Relaxed structures from a DFT study of CH2F2 adsorbed on bare NiAl(110)

They can include metastable forms and reference structures, such as a clean host or a free molecule. Learned potentials proposed many of the starting structures, and made any amorphous part.

A slab (Al32CF2H2Ni32), relaxed in r2SCAN+rVV10 with the first 32 atoms held:
69
Lattice="11.4299 0 0 -5.7149 8.0822 0 0 0 23" pbc="T T F"
Al 1.429 0 5
Al 4.286 0 5
Al 7.144 0 5
Al 10.001 0 5
Ni 0 2.021 5
Ni 2.857 2.021 5
Ni 5.715 2.021 5
Ni 8.572 2.021 5
Al -1.429 4.041 5
Al 1.429 4.041 5
Al 4.286 4.041 5
Al 7.144 4.041 5
Ni -2.857 6.062 5
Ni 0 6.062 5
Ni 2.857 6.062 5
Ni 5.715 6.062 5
Ni 0 0 7.021
Ni 2.857 0 7.021
Ni 5.715 0 7.021
Ni 8.572 0 7.021
Al -1.429 2.021 7.021
Al 1.429 2.021 7.021
Al 4.286 2.021 7.021
Al 7.144 2.021 7.021
Ni -2.857 4.041 7.021
Ni 0 4.041 7.021
Ni 2.857 4.041 7.021
Ni 5.715 4.041 7.021
Al -4.286 6.062 7.021
Al -1.429 6.062 7.021
Al 1.429 6.062 7.021
Al 4.286 6.062 7.021
Al 1.429 0 9.042
Al 4.286 0 9.042
Al 7.144 0 9.041
Al 10.001 0.001 9.041
Ni 0 2.021 9.014
Ni 2.857 2.021 9.012
Ni 5.716 2.02 9.013
Ni 8.572 2.021 9.014
Al -1.429 4.041 9.044
Al 1.428 4.042 9.04
Al 4.287 4.041 9.041
Al 7.144 4.041 9.041
Ni -2.858 6.062 9.014
Ni 0 6.062 9.014
Ni 2.859 6.061 9.014
Ni 5.714 6.062 9.015
Ni 2.858 -0.001 10.947
Ni 5.715 0.001 10.946
Ni 8.573 0.001 10.945
Ni 11.429 -0.001 10.944
Ni 0.003 4.041 10.949
Ni 2.857 4.042 10.945
Ni 5.714 4.042 10.944
Ni 8.571 4.041 10.947
Al -1.429 2.021 11.142
Al 1.43 2.02 11.138
Al 4.286 2.02 11.139
Al 7.144 2.021 11.144
Al -4.286 6.062 11.144
Al -1.429 6.061 11.14
Al 1.43 6.063 11.138
Al 4.286 6.064 11.153
H 3.099 4.118 13.808
F 4.293 5.693 14.137
F 4.91 3.605 14.489
C 3.853 4.456 14.526
H 3.491 4.53 15.553

A slab (Al32CF2H2Ni32), relaxed in r2SCAN+rVV10 with the first 32 atoms held:
69
Lattice="11.4299 0 0 -5.7149 8.0822 0 0 0 23" pbc="T T F"
Al 1.429 0 5
Al 4.286 0 5
Al 7.144 0 5
Al 10.001 0 5
Ni 0 2.021 5
Ni 2.857 2.021 5
Ni 5.715 2.021 5
Ni 8.572 2.021 5
Al -1.429 4.041 5
Al 1.429 4.041 5
Al 4.286 4.041 5
Al 7.144 4.041 5
Ni -2.857 6.062 5
Ni 0 6.062 5
Ni 2.857 6.062 5
Ni 5.715 6.062 5
Ni 0 0 7.021
Ni 2.857 0 7.021
Ni 5.715 0 7.021
Ni 8.572 0 7.021
Al -1.429 2.021 7.021
Al 1.429 2.021 7.021
Al 4.286 2.021 7.021
Al 7.144 2.021 7.021
Ni -2.857 4.041 7.021
Ni 0 4.041 7.021
Ni 2.857 4.041 7.021
Ni 5.715 4.041 7.021
Al -4.286 6.062 7.021
Al -1.429 6.062 7.021
Al 1.429 6.062 7.021
Al 4.286 6.062 7.021
Al 1.429 0 9.042
Al 4.286 0 9.041
Al 7.143 0.001 9.041
Al 10.001 0.001 9.041
Ni 0 2.021 9.013
Ni 2.858 2.021 9.012
Ni 5.715 2.021 9.014
Ni 8.572 2.022 9.013
Al -1.429 4.042 9.043
Al 1.428 4.041 9.04
Al 4.287 4.041 9.04
Al 7.144 4.042 9.043
Ni -2.857 6.062 9.015
Ni 0.001 6.062 9.015
Ni 2.858 6.061 9.016
Ni 5.714 6.062 9.015
Ni 0 0 10.945
Ni 2.858 -0.001 10.947
Ni 5.716 0 10.945
Ni 8.572 -0.001 10.942
Ni -2.858 4.041 10.947
Ni 0.003 4.042 10.947
Ni 2.858 4.043 10.944
Ni 5.712 4.042 10.946
Al -1.429 2.02 11.142
Al 1.43 2.021 11.138
Al 4.286 2.021 11.138
Al 7.143 2.02 11.142
Al -4.287 6.061 11.143
Al -1.428 6.061 11.143
Al 1.427 6.064 11.149
Al 4.288 6.064 11.149
H 2.89 4.211 13.841
F 3.985 5.839 14.239
F 1.782 5.823 14.27
C 2.893 5.071 14.518
H 2.91 4.812 15.577

A slab (Al32CF2H2Ni32), relaxed in r2SCAN+rVV10 with the first 32 atoms held:
69
Lattice="11.4299 0 0 -5.7149 8.0822 0 0 0 23" pbc="T T F"
Al 1.429 0 5
Al 4.286 0 5
Al 7.144 0 5
Al 10.001 0 5
Ni 0 2.021 5
Ni 2.857 2.021 5
Ni 5.715 2.021 5
Ni 8.572 2.021 5
Al -1.429 4.041 5
Al 1.429 4.041 5
Al 4.286 4.041 5
Al 7.144 4.041 5
Ni -2.857 6.062 5
Ni 0 6.062 5
Ni 2.857 6.062 5
Ni 5.715 6.062 5
Ni 0 0 7.021
Ni 2.857 0 7.021
Ni 5.715 0 7.021
Ni 8.572 0 7.021
Al -1.429 2.021 7.021
Al 1.429 2.021 7.021
Al 4.286 2.021 7.021
Al 7.144 2.021 7.021
Ni -2.857 4.041 7.021
Ni 0 4.041 7.021
Ni 2.857 4.041 7.021
Ni 5.715 4.041 7.021
Al -4.286 6.062 7.021
Al -1.429 6.062 7.021
Al 1.429 6.062 7.021
Al 4.286 6.062 7.021
Al 1.429 0 9.042
Al 4.287 0 9.043
Al 7.143 0 9.04
Al 10.001 0.001 9.041
Ni 0 2.022 9.013
Ni 2.857 2.021 9.014
Ni 5.715 2.021 9.014
Ni 8.572 2.021 9.012
Al -1.429 4.042 9.042
Al 1.429 4.042 9.041
Al 4.286 4.041 9.041
Al 7.144 4.042 9.041
Ni -2.858 6.062 9.014
Ni 0 6.062 9.014
Ni 2.859 6.062 9.014
Ni 5.714 6.061 9.015
Ni 2.856 0.001 10.947
Ni 5.718 0.001 10.948
Ni 8.571 0 10.945
Ni 11.429 0 10.944
Ni -2.858 4.043 10.947
Ni 0 4.041 10.946
Ni 2.858 4.041 10.944
Ni 5.714 4.042 10.944
Al -1.43 2.021 11.139
Al 1.429 2.021 11.143
Al 4.287 2.021 11.142
Al 7.145 2.022 11.139
Al -4.286 6.062 11.144
Al -1.429 6.063 11.14
Al 1.429 6.061 11.138
Al 4.286 6.06 11.152
H 3.106 8.004 13.812
F 4.279 6.411 14.128
F 10.633 0.403 14.514
C 3.85 7.647 14.531
H 3.48 7.563 15.554

A slab (Al32CF2H2Ni32), relaxed in rev-vdW-DF2 with the first 32 atoms held:
69
Lattice="11.5225 0 0 -5.7612 8.1476 0 0 0 23.1863" pbc="T T F"
Al 1.441 0 5.04
Al 4.321 0 5.04
Al 7.202 0 5.04
Al 10.082 0 5.04
Ni 0 2.037 5.04
Ni 2.88 2.037 5.04
Ni 5.761 2.037 5.04
Ni 8.641 2.037 5.04
Al -1.441 4.074 5.04
Al 1.441 4.074 5.04
Al 4.321 4.074 5.04
Al 7.202 4.074 5.04
Ni -2.88 6.111 5.04
Ni 0 6.111 5.04
Ni 2.88 6.111 5.04
Ni 5.761 6.111 5.04
Ni 0 0 7.078
Ni 2.88 0 7.078
Ni 5.761 0 7.078
Ni 8.641 0 7.078
Al -1.441 2.037 7.078
Al 1.441 2.037 7.078
Al 4.321 2.037 7.078
Al 7.202 2.037 7.078
Ni -2.88 4.074 7.078
Ni 0 4.074 7.078
Ni 2.88 4.074 7.078
Ni 5.761 4.074 7.078
Al -4.321 6.111 7.078
Al -1.441 6.111 7.078
Al 1.441 6.111 7.078
Al 4.321 6.111 7.078
Al 1.441 0 9.117
Al 4.321 0 9.117
Al 7.201 0 9.117
Al 10.082 0 9.117
Ni 0 2.037 9.082
Ni 2.881 2.037 9.081
Ni 5.761 2.037 9.082
Ni 8.642 2.038 9.082
Al -1.44 4.074 9.119
Al 1.439 4.074 9.116
Al 4.322 4.074 9.116
Al 7.202 4.074 9.118
Ni -2.88 6.11 9.084
Ni 0 6.111 9.083
Ni 2.881 6.11 9.084
Ni 5.761 6.111 9.083
Ni 0 0 11.038
Ni 5.761 -0.001 11.038
Ni 8.642 -0.001 11.035
Ni -2.881 4.073 11.041
Ni 0.002 4.074 11.04
Ni 2.881 4.074 11.037
Ni 5.759 4.073 11.04
Ni -2.88 8.146 11.04
Al -1.44 2.036 11.242
Al 1.441 2.037 11.237
Al 4.321 2.036 11.238
Al 7.201 2.036 11.243
Al -1.44 6.11 11.243
Al 1.439 6.112 11.249
Al 4.323 6.112 11.248
Al 7.201 6.11 11.243
H 2.875 4.225 13.985
F 1.762 5.837 14.462
F 3.985 5.832 14.485
C 2.87 5.06 14.704
H 2.858 4.752 15.759

A slab (Al32CF2H2Ni32), relaxed in vdW-DF2 with the first 32 atoms held:
69
Lattice="11.7522 0 0 -5.8761 8.3101 0 0 0 23.6486" pbc="T T F"
Al 1.469 0 5.141
Al 4.407 0 5.141
Al 7.346 0 5.141
Al 10.283 0 5.141
Ni 0 2.078 5.141
Ni 2.938 2.078 5.141
Ni 5.876 2.078 5.141
Ni 8.814 2.078 5.141
Al -1.469 4.155 5.141
Al 1.469 4.155 5.141
Al 4.407 4.155 5.141
Al 7.346 4.155 5.141
Ni -2.938 6.233 5.141
Ni 0 6.233 5.141
Ni 2.938 6.233 5.141
Ni 5.876 6.233 5.141
Ni 0 0 7.219
Ni 2.938 0 7.219
Ni 5.876 0 7.219
Ni 8.814 0 7.219
Al -1.469 2.078 7.219
Al 1.469 2.078 7.219
Al 4.407 2.078 7.219
Al 7.346 2.078 7.219
Ni -2.938 4.155 7.219
Ni 0 4.155 7.219
Ni 2.938 4.155 7.219
Ni 5.876 4.155 7.219
Al -4.407 6.233 7.219
Al -1.469 6.233 7.219
Al 1.469 6.233 7.219
Al 4.407 6.233 7.219
Al 1.47 0 9.312
Al 4.407 0 9.311
Al 7.345 0.001 9.31
Al 10.284 0 9.31
Ni 0 2.078 9.252
Ni 2.938 2.078 9.251
Ni 5.876 2.078 9.252
Ni 8.814 2.078 9.252
Al -1.469 4.155 9.313
Al 1.468 4.155 9.31
Al 4.408 4.155 9.31
Al 7.345 4.155 9.312
Ni -2.938 6.232 9.254
Ni 0 6.232 9.252
Ni 2.938 6.232 9.252
Ni 5.876 6.232 9.252
Ni 0 0 11.278
Ni 5.876 0 11.277
Ni 8.814 0 11.274
Ni -2.938 4.155 11.281
Ni 0.002 4.156 11.28
Ni 2.938 4.156 11.277
Ni 5.874 4.155 11.28
Ni -2.938 8.309 11.28
Al -1.469 2.078 11.475
Al 1.47 2.078 11.47
Al 4.406 2.078 11.471
Al 7.345 2.077 11.476
Al -1.468 6.232 11.477
Al 1.467 6.235 11.479
Al 4.409 6.235 11.48
Al 7.344 6.232 11.477
H 2.908 4.32 14.421
F 1.796 5.96 14.832
F 4.052 5.931 14.856
C 2.911 5.167 15.106
H 2.897 4.908 16.163
